Relaxed structures from a DFT study of MgCp2 adsorbed on Si0.5Ge0.5(100)-(2×1), with one Cl on each dimer atom

They can include metastable forms and reference structures, such as a clean host or a free molecule. Learned potentials proposed many of the starting structures, and made any amorphous part.

A slab (C10Cl8Ge28H26MgSi28), relaxed in r2SCAN+rVV10 with the first 32 atoms held:
101
Lattice="11.0667 0 0 0 11.0667 0 0 0 32" pbc="T T F"
H 3.596 0.844 5.008
H 9.13 0.837 5.006
H 4.705 1.918 5.013
H 10.255 1.961 5.027
H 0.814 3.579 5.035
H 6.37 3.603 5.013
H 1.926 4.693 5.019
H 7.489 4.716 5.039
H 9.122 6.337 5.039
H 3.593 6.367 5
H 4.722 7.495 5.027
H 10.248 7.492 5.04
H 0.82 9.111 5.042
H 6.348 9.117 5.04
H 1.931 10.231 5.012
H 7.464 10.232 5.009
Ge 2.767 0 5.954
Ge 8.3 0 5.954
Si 0 2.767 5.954
Ge 5.533 2.767 5.954
Ge 2.767 5.533 5.954
Si 8.3 5.533 5.954
Si 0 8.3 5.954
Si 5.533 8.3 5.954
Si 1.383 1.383 7.337
Ge 6.917 1.383 7.337
Si 4.15 4.15 7.337
Ge 9.683 4.15 7.337
Si 1.383 6.917 7.337
Si 6.917 6.917 7.337
Ge 4.15 9.683 7.337
Ge 9.683 9.683 7.337
Si 2.725 2.805 8.668
Si 0.046 5.514 8.697
Ge 5.537 5.533 8.716
Ge 2.753 8.28 8.735
Si 8.259 8.301 8.682
Si 5.546 11.048 8.709
Ge 0.002 0.043 8.756
Ge 8.332 2.743 8.779
Ge 4.113 1.383 9.986
Ge 9.66 6.897 9.987
Si 1.365 4.126 10.12
Si 6.938 4.164 10.06
Si 1.4 9.701 10.059
Si 9.716 1.401 10.214
Ge 4.163 6.922 10.207
Ge 6.904 9.665 10.156
Ge 5.538 2.774 11.365
Si 8.28 5.541 11.375
Ge 11.053 8.322 11.366
Si 2.769 11.056 11.374
Si 0.034 2.767 11.565
Ge 2.728 5.492 11.589
Si 5.537 8.306 11.627
Ge 8.339 11.061 11.611
Si 1.433 1.295 12.823
Si 6.967 6.847 12.846
Si 4.103 9.765 12.844
Ge 6.835 1.416 12.922
Ge 4.221 4.099 12.929
Ge 9.652 4.228 12.862
Ge 1.296 6.965 12.918
Si 9.773 9.631 12.894
Si 5.019 0.441 14.121
Ge 3.277 2.177 14.101
Ge 7.757 3.326 14.131
Si 6.037 5.096 14.123
Si 10.544 6.041 14.141
Ge 8.81 7.784 14.085
Ge 2.248 8.881 14.094
Si 0.481 10.608 14.081
Cl 11.056 0.065 15.999
Cl 5.554 5.621 16.041
Cl 5.498 11 16.043
Cl 2.74 2.674 16.14
Cl 10.994 5.551 16.079
Cl 8.263 8.312 16.11
Cl 2.748 8.39 16.14
Cl 8.262 2.848 16.178
H 2.769 5.539 17.226
H 10.997 2.758 17.312
C 2.787 5.549 18.305
C 11.05 2.739 18.389
H 1.555 1.204 18.781
H 4.362 4.045 18.791
H 1.243 7.078 18.811
H 9.513 4.24 18.99
C 3.626 4.76 19.132
C 1.978 6.359 19.143
C 0.843 1.92 19.166
C 10.269 3.524 19.276
Mg 1.429 4.136 19.555
C 0.592 2.199 20.534
C 3.337 5.083 20.483
C 2.319 6.07 20.489
C 10.646 3.189 20.602
H 1.078 1.728 21.376
H 3.818 4.661 21.353
H 1.888 6.532 21.365
H 10.226 3.606 21.505

A slab (C10Cl8Ge28H26MgSi28), relaxed in r2SCAN+rVV10 with the first 32 atoms held:
101
Lattice="11.0667 0 0 0 11.0667 0 0 0 32" pbc="T T F"
H 3.596 0.844 5.008
H 9.13 0.837 5.006
H 4.705 1.918 5.013
H 10.255 1.961 5.027
H 0.814 3.579 5.035
H 6.37 3.603 5.013
H 1.926 4.693 5.019
H 7.489 4.716 5.039
H 9.122 6.337 5.039
H 3.593 6.367 5
H 4.722 7.495 5.027
H 10.248 7.492 5.04
H 0.82 9.111 5.042
H 6.348 9.117 5.04
H 1.931 10.231 5.012
H 7.464 10.232 5.009
Ge 2.767 0 5.954
Ge 8.3 0 5.954
Si 0 2.767 5.954
Ge 5.533 2.767 5.954
Ge 2.767 5.533 5.954
Si 8.3 5.533 5.954
Si 0 8.3 5.954
Si 5.533 8.3 5.954
Si 1.383 1.383 7.337
Ge 6.917 1.383 7.337
Si 4.15 4.15 7.337
Ge 9.683 4.15 7.337
Si 1.383 6.917 7.337
Si 6.917 6.917 7.337
Ge 4.15 9.683 7.337
Ge 9.683 9.683 7.337
Si 2.725 2.804 8.668
Si 0.047 5.514 8.697
Ge 5.537 5.533 8.717
Ge 2.753 8.281 8.736
Si 8.258 8.301 8.682
Si 5.546 11.047 8.71
Ge 0.002 0.043 8.757
Ge 8.331 2.743 8.78
Ge 4.114 1.382 9.987
Ge 9.66 6.897 9.988
Si 1.366 4.126 10.12
Si 6.938 4.164 10.062
Si 1.4 9.702 10.061
Si 9.715 1.4 10.216
Ge 4.164 6.923 10.209
Ge 6.903 9.663 10.156
Ge 5.538 2.773 11.366
Si 8.281 5.541 11.376
Ge 11.053 8.321 11.366
Si 2.77 11.057 11.377
Si 0.035 2.766 11.564
Ge 2.729 5.492 11.589
Si 5.537 8.306 11.632
Ge 8.337 11.058 11.611
Si 1.433 1.297 12.824
Si 4.104 9.768 12.849
Ge 6.832 1.412 12.924
Ge 4.218 4.096 12.932
Ge 9.655 4.227 12.861
Si 6.97 6.846 12.85
Ge 1.293 6.962 12.918
Si 9.77 9.626 12.895
Si 5.014 0.448 14.129
Ge 3.269 2.181 14.114
Ge 7.765 3.318 14.129
Si 6.043 5.085 14.118
Ge 8.816 7.777 14.093
Ge 2.241 8.883 14.087
Si 0.475 10.611 14.078
Si 10.549 6.033 14.151
Cl 11.052 0.069 15.996
Cl 5.57 5.6 16.046
Cl 2.728 2.693 16.144
Cl 11.014 5.537 16.08
Cl 8.27 8.308 16.118
Cl 2.739 8.407 16.142
Cl 5.499 11.015 16.053
Cl 8.271 2.847 16.177
H 2.699 5.572 17.257
H 5.554 8.333 17.287
C 2.724 5.54 18.336
C 5.538 8.34 18.366
H 4.283 3.999 18.75
H 3.981 9.869 18.83
H 7.099 6.836 18.894
H 1.174 7.038 18.913
C 3.564 4.714 19.125
C 1.92 6.315 19.211
C 6.351 7.547 19.215
C 4.706 9.149 19.181
Mg 4.136 6.928 19.56
C 3.279 4.977 20.489
C 2.263 5.966 20.542
C 5.006 8.856 20.536
C 6.021 7.866 20.557
H 3.744 4.498 21.338
H 1.819 6.373 21.439
H 6.475 7.441 21.44
H 4.551 9.316 21.4

A slab (C10Cl8Ge28H26MgSi28), relaxed in r2SCAN+rVV10 with the first 32 atoms held:
101
Lattice="11.0667 0 0 0 11.0667 0 0 0 32" pbc="T T F"
H 3.596 0.844 5.008
H 9.13 0.837 5.006
H 4.705 1.918 5.013
H 10.255 1.961 5.027
H 0.814 3.579 5.035
H 6.37 3.603 5.013
H 1.926 4.693 5.019
H 7.489 4.716 5.039
H 9.122 6.337 5.039
H 3.593 6.367 5
H 4.722 7.495 5.027
H 10.248 7.492 5.04
H 0.82 9.111 5.042
H 6.348 9.117 5.04
H 1.931 10.231 5.012
H 7.464 10.232 5.009
Ge 2.767 0 5.954
Ge 8.3 0 5.954
Si 0 2.767 5.954
Ge 5.533 2.767 5.954
Ge 2.767 5.533 5.954
Si 8.3 5.533 5.954
Si 0 8.3 5.954
Si 5.533 8.3 5.954
Si 1.383 1.383 7.337
Ge 6.917 1.383 7.337
Si 4.15 4.15 7.337
Ge 9.683 4.15 7.337
Si 1.383 6.917 7.337
Si 6.917 6.917 7.337
Ge 4.15 9.683 7.337
Ge 9.683 9.683 7.337
Si 2.725 2.804 8.668
Si 0.047 5.514 8.697
Ge 5.537 5.532 8.717
Ge 2.753 8.279 8.735
Si 8.258 8.301 8.682
Si 5.546 11.048 8.71
Ge 0.001 0.043 8.756
Ge 8.33 2.743 8.78
Ge 4.114 1.383 9.988
Ge 9.66 6.898 9.986
Si 1.367 4.127 10.12
Si 6.937 4.163 10.062
Si 1.399 9.699 10.057
Si 9.714 1.4 10.214
Ge 4.162 6.921 10.209
Ge 6.904 9.664 10.156
Ge 5.538 2.774 11.371
Si 8.281 5.541 11.374
Ge 11.054 8.321 11.366
Si 2.768 11.052 11.372
Si 0.034 2.767 11.562
Ge 2.728 5.493 11.593
Si 5.536 8.305 11.628
Ge 8.338 11.06 11.612
Si 1.432 1.293 12.816
Si 6.969 6.846 12.846
Si 4.102 9.765 12.846
Ge 6.836 1.413 12.928
Ge 4.22 4.099 12.937
Ge 9.658 4.231 12.859
Ge 1.294 6.966 12.922
Si 9.773 9.629 12.893
Si 5.017 0.44 14.125
Ge 3.268 2.173 14.1
Ge 7.771 3.322 14.13
Si 6.046 5.09 14.124
Si 10.545 6.039 14.15
Ge 8.811 7.782 14.086
Ge 2.248 8.881 14.097
Si 0.48 10.608 14.079
Cl 11.044 0.07 15.992
Cl 5.492 11 16.049
Cl 2.694 2.666 16.129
Cl 5.578 5.613 16.051
Cl 10.997 5.561 16.084
Cl 8.25 8.321 16.105
Cl 2.744 8.397 16.146
Cl 8.292 2.851 16.174
H 2.772 5.514 17.187
H 5.581 2.658 17.46
C 2.668 5.491 18.261
C 5.483 2.681 18.534
H 1.106 3.927 18.577
H 3.928 1.129 18.922
H 4.114 7.051 18.936
C 1.788 4.654 18.994
H 6.965 4.236 19.133
C 3.376 6.301 19.184
C 4.611 1.874 19.307
C 6.211 3.516 19.418
Mg 3.966 4.085 19.582
C 1.952 4.949 20.372
C 2.933 5.965 20.49
C 4.8 2.209 20.672
C 5.788 3.224 20.741
H 1.415 4.487 21.188
H 3.274 6.415 21.41
H 4.29 1.762 21.512
H 6.163 3.684 21.643

A slab (C10Cl8Ge28H26MgSi28), relaxed in r2SCAN+rVV10 with the first 32 atoms held:
101
Lattice="11.0667 0 0 0 11.0667 0 0 0 32" pbc="T T F"
H 3.596 0.844 5.008
H 9.13 0.837 5.006
H 4.705 1.918 5.013
H 10.255 1.961 5.027
H 0.814 3.579 5.035
H 6.37 3.603 5.013
H 1.926 4.693 5.019
H 7.489 4.716 5.039
H 9.122 6.337 5.039
H 3.593 6.367 5
H 4.722 7.495 5.027
H 10.248 7.492 5.04
H 0.82 9.111 5.042
H 6.348 9.117 5.04
H 1.931 10.231 5.012
H 7.464 10.232 5.009
Ge 2.767 0 5.954
Ge 8.3 0 5.954
Si 0 2.767 5.954
Ge 5.533 2.767 5.954
Ge 2.767 5.533 5.954
Si 8.3 5.533 5.954
Si 0 8.3 5.954
Si 5.533 8.3 5.954
Si 1.383 1.383 7.337
Ge 6.917 1.383 7.337
Si 4.15 4.15 7.337
Ge 9.683 4.15 7.337
Si 1.383 6.917 7.337
Si 6.917 6.917 7.337
Ge 4.15 9.683 7.337
Ge 9.683 9.683 7.337
Si 2.723 2.805 8.665
Si 0.038 5.517 8.697
Ge 5.537 5.534 8.716
Ge 2.761 8.278 8.737
Si 8.257 8.301 8.683
Si 5.551 11.039 8.706
Ge 0.001 0.046 8.753
Ge 8.329 2.749 8.788
Ge 4.116 1.375 9.969
Ge 9.647 6.895 9.995
Si 1.402 9.702 10.048
Si 1.359 4.129 10.112
Si 6.937 4.179 10.072
Si 9.714 1.395 10.218
Ge 4.175 6.922 10.217
Ge 6.904 9.658 10.164
Ge 5.54 2.759 11.343
Ge 11.058 8.321 11.348
Si 8.257 5.566 11.411
Si 2.77 11.058 11.361
Si 0.027 2.775 11.559
Ge 2.722 5.494 11.577
Ge 8.348 11.042 11.619
Si 5.554 8.297 11.656
Si 1.436 1.305 12.803
Si 4.1 9.766 12.833
Ge 6.842 1.416 12.909
Ge 4.213 4.082 12.889
Ge 9.642 4.238 12.856
Si 6.991 6.877 12.946
Ge 1.285 6.966 12.902
Si 9.778 9.587 12.894
Si 0.472 10.626 14.049
Si 5.015 0.451 14.091
Ge 3.271 2.178 14.099
Ge 7.758 3.323 14.135
Si 6.005 5.061 14.111
Ge 2.235 8.888 14.072
Si 10.564 6.017 14.154
Ge 8.84 7.81 14.237
Cl 11.026 0.155 15.944
Cl 0.198 5.274 15.934
H 8.425 9.677 15.893
Cl 5.309 5.377 16.022
Cl 5.525 11.03 16.021
Cl 2.743 8.401 16.131
C 8.502 8.606 16.084
Cl 2.756 2.593 16.156
Cl 8.239 2.842 16.181
H 6.32 8.008 16.314
C 7.332 7.941 16.691
H 10.661 8.522 16.788
C 9.648 8.167 16.911
C 7.78 7.122 17.695
C 9.211 7.275 17.833
H 7.174 6.427 18.259
H 3.8 9.903 18.434
H 4.463 7.297 18.475
Cl 8.262 10.89 18.461
H 9.82 6.758 18.559
Mg 6.753 9.284 18.88
C 4.792 8.048 19.181
C 4.442 9.423 19.157
C 5.625 7.828 20.307
C 5.05 10.049 20.275
H 4.981 0.029 20.529
H 6.032 6.879 20.624
C 5.782 9.068 20.983
H 6.352 9.231 21.885

A slab (C10Cl8Ge28H26MgSi28), relaxed in r2SCAN+rVV10 with the first 32 atoms held:
101
Lattice="11.0667 0 0 0 11.0667 0 0 0 32" pbc="T T F"
H 3.596 0.844 5.008
H 9.13 0.837 5.006
H 4.705 1.918 5.013
H 10.255 1.961 5.027
H 0.814 3.579 5.035
H 6.37 3.603 5.013
H 1.926 4.693 5.019
H 7.489 4.716 5.039
H 9.122 6.337 5.039
H 3.593 6.367 5
H 4.722 7.495 5.027
H 10.248 7.492 5.04
H 0.82 9.111 5.042
H 6.348 9.117 5.04
H 1.931 10.231 5.012
H 7.464 10.232 5.009
Ge 2.767 0 5.954
Ge 8.3 0 5.954
Si 0 2.767 5.954
Ge 5.533 2.767 5.954
Ge 2.767 5.533 5.954
Si 8.3 5.533 5.954
Si 0 8.3 5.954
Si 5.533 8.3 5.954
Si 1.383 1.383 7.337
Ge 6.917 1.383 7.337
Si 4.15 4.15 7.337
Ge 9.683 4.15 7.337
Si 1.383 6.917 7.337
Si 6.917 6.917 7.337
Ge 4.15 9.683 7.337
Ge 9.683 9.683 7.337
Si 2.717 2.805 8.667
Si 0.046 5.513 8.696
Ge 5.547 5.529 8.72
Ge 2.764 8.275 8.735
Si 8.257 8.295 8.683
Si 5.546 11.043 8.707
Ge 11.065 0.055 8.752
Ge 8.328 2.748 8.784
Ge 4.109 1.38 9.973
Ge 9.655 6.886 9.989
Si 1.407 9.713 10.032
Si 1.361 4.13 10.125
Si 6.942 4.166 10.083
Si 9.711 1.408 10.221
Ge 4.178 6.915 10.214
Ge 6.9 9.657 10.156
Ge 11.055 8.342 11.317
Ge 5.514 2.772 11.357
Si 8.3 5.531 11.415
Si 2.771 11.053 11.364
Si 0.018 2.785 11.581
Ge 2.735 5.489 11.588
Si 5.558 8.288 11.649
Ge 8.325 11.061 11.601
Si 1.427 1.301 12.799
Si 4.098 9.751 12.842
Ge 6.821 1.423 12.9
Ge 4.222 4.098 12.943
Ge 9.643 4.221 12.947
Si 6.981 6.81 12.894
Ge 1.274 6.979 12.855
Si 9.768 9.619 12.856
Si 0.462 10.621 14.032
Si 5.005 0.44 14.095
Ge 3.264 2.167 14.088
Ge 8.868 7.766 14.102
Ge 2.205 8.89 14.058
Ge 7.718 3.29 14.185
Si 6.001 5.096 14.201
Si 10.643 6.011 14.2
H 5.512 7.908 15.347
Cl 0.644 5.41 15.844
C 5.531 5.779 15.84
Cl 0.021 0.099 15.96
Cl 8.275 8.886 15.954
Cl 5.394 10.986 16.049
Cl 8.192 2.341 16.081
C 5.46 7.114 16.082
Cl 2.77 2.559 16.171
Cl 2.535 8.523 16.177
Cl 8.589 5.579 16.663
H 4.465 4.503 17.197
C 5.415 5.059 17.152
H 6.203 4.319 17.317
C 5.375 7.356 17.51
Mg 8.032 7.35 18.01
H 5.264 8.333 17.964
C 5.389 6.161 18.156
H 10.279 9.29 18.655
H 7.79 10.193 19.116
H 5.296 6.008 19.222
C 9.497 8.755 19.174
C 8.177 9.226 19.404
H 10.481 6.831 19.713
C 9.604 7.462 19.734
C 7.475 8.222 20.116
C 8.353 7.126 20.313
H 6.455 8.289 20.466
H 8.122 6.209 20.835

A slab (C10Cl8Ge28H26MgSi28), relaxed in r2SCAN+rVV10 with the first 32 atoms held:
101
Lattice="11.0667 0 0 0 11.0667 0 0 0 32" pbc="T T F"
H 3.596 0.844 5.008
H 9.13 0.837 5.006
H 4.705 1.918 5.013
H 10.255 1.961 5.027
H 0.814 3.579 5.035
H 6.37 3.603 5.013
H 1.926 4.693 5.019
H 7.489 4.716 5.039
H 9.122 6.337 5.039
H 3.593 6.367 5
H 4.722 7.495 5.027
H 10.248 7.492 5.04
H 0.82 9.111 5.042
H 6.348 9.117 5.04
H 1.931 10.231 5.012
H 7.464 10.232 5.009
Ge 2.767 0 5.954
Ge 8.3 0 5.954
Si 0 2.767 5.954
Ge 5.533 2.767 5.954
Ge 2.767 5.533 5.954
Si 8.3 5.533 5.954
Si 0 8.3 5.954
Si 5.533 8.3 5.954
Si 1.383 1.383 7.337
Ge 6.917 1.383 7.337
Si 4.15 4.15 7.337
Ge 9.683 4.15 7.337
Si 1.383 6.917 7.337
Si 6.917 6.917 7.337
Ge 4.15 9.683 7.337
Ge 9.683 9.683 7.337
Si 2.729 2.797 8.659
Si 0.038 5.521 8.697
Ge 5.54 5.529 8.714
Ge 2.746 8.288 8.742
Si 8.26 8.308 8.678
Si 5.557 11.042 8.709
Ge 11.065 0.042 8.759
Ge 8.331 2.737 8.786
Ge 4.123 1.377 9.976
Ge 9.66 6.92 9.992
Si 1.352 4.108 10.092
Si 6.934 4.158 10.064
Si 1.38 9.699 10.076
Si 9.697 1.373 10.229
Ge 4.183 6.939 10.197
Ge 6.938 9.685 10.166
Ge 5.559 2.736 11.371
Si 8.271 5.558 11.359
Ge 10.994 8.375 11.412
Si 2.775 11.057 11.363
Si 0.02 2.746 11.546
Ge 2.72 5.489 11.513
Si 5.58 8.323 11.62
Ge 8.351 11.051 11.699
Si 1.43 1.29 12.812
Ge 4.194 4.106 12.841
Ge 9.642 4.223 12.811
Ge 1.288 6.936 12.827
Si 4.143 9.782 12.821
Si 7.01 6.882 12.864
Ge 6.833 1.408 13.016
Si 9.746 9.627 13.081
Si 5.974 5.125 14.029
Ge 2.327 8.782 13.999
Ge 3.239 2.238 14.068
Ge 7.718 3.411 14.089
Si 10.576 6.004 14.079
Si 0.608 10.53 14.066
Si 4.944 0.485 14.155
Ge 8.831 7.731 14.236
Cl 8.489 0.035 15.388
Cl 0.137 5.364 15.942
Cl 5.388 5.536 15.958
Cl 2.843 8.205 16.036
Cl 5.125 0.045 16.149
Cl 2.706 2.808 16.095
Cl 0.674 10.974 16.129
Cl 8.173 3.375 16.209
C 8.362 7.687 16.181
H 6.161 8.262 16.184
H 8.249 6.59 16.266
C 7.117 8.32 16.682
H 10.426 7.739 17.151
C 9.4 8.076 17.172
Mg 9.528 0.091 17.486
H 10.392 2.98 17.913
C 7.371 8.907 17.872
C 8.783 8.741 18.186
C 10.156 2.114 18.513
H 6.652 9.415 18.499
H 1.083 1.165 18.793
H 7.95 2.282 18.823
C 0.018 1.152 18.976
C 8.871 1.743 18.985
H 9.243 8.998 19.129
C 10.381 0.18 19.72
C 9.009 0.546 19.73
H 8.213 0.027 20.245
H 10.82 10.396 20.22
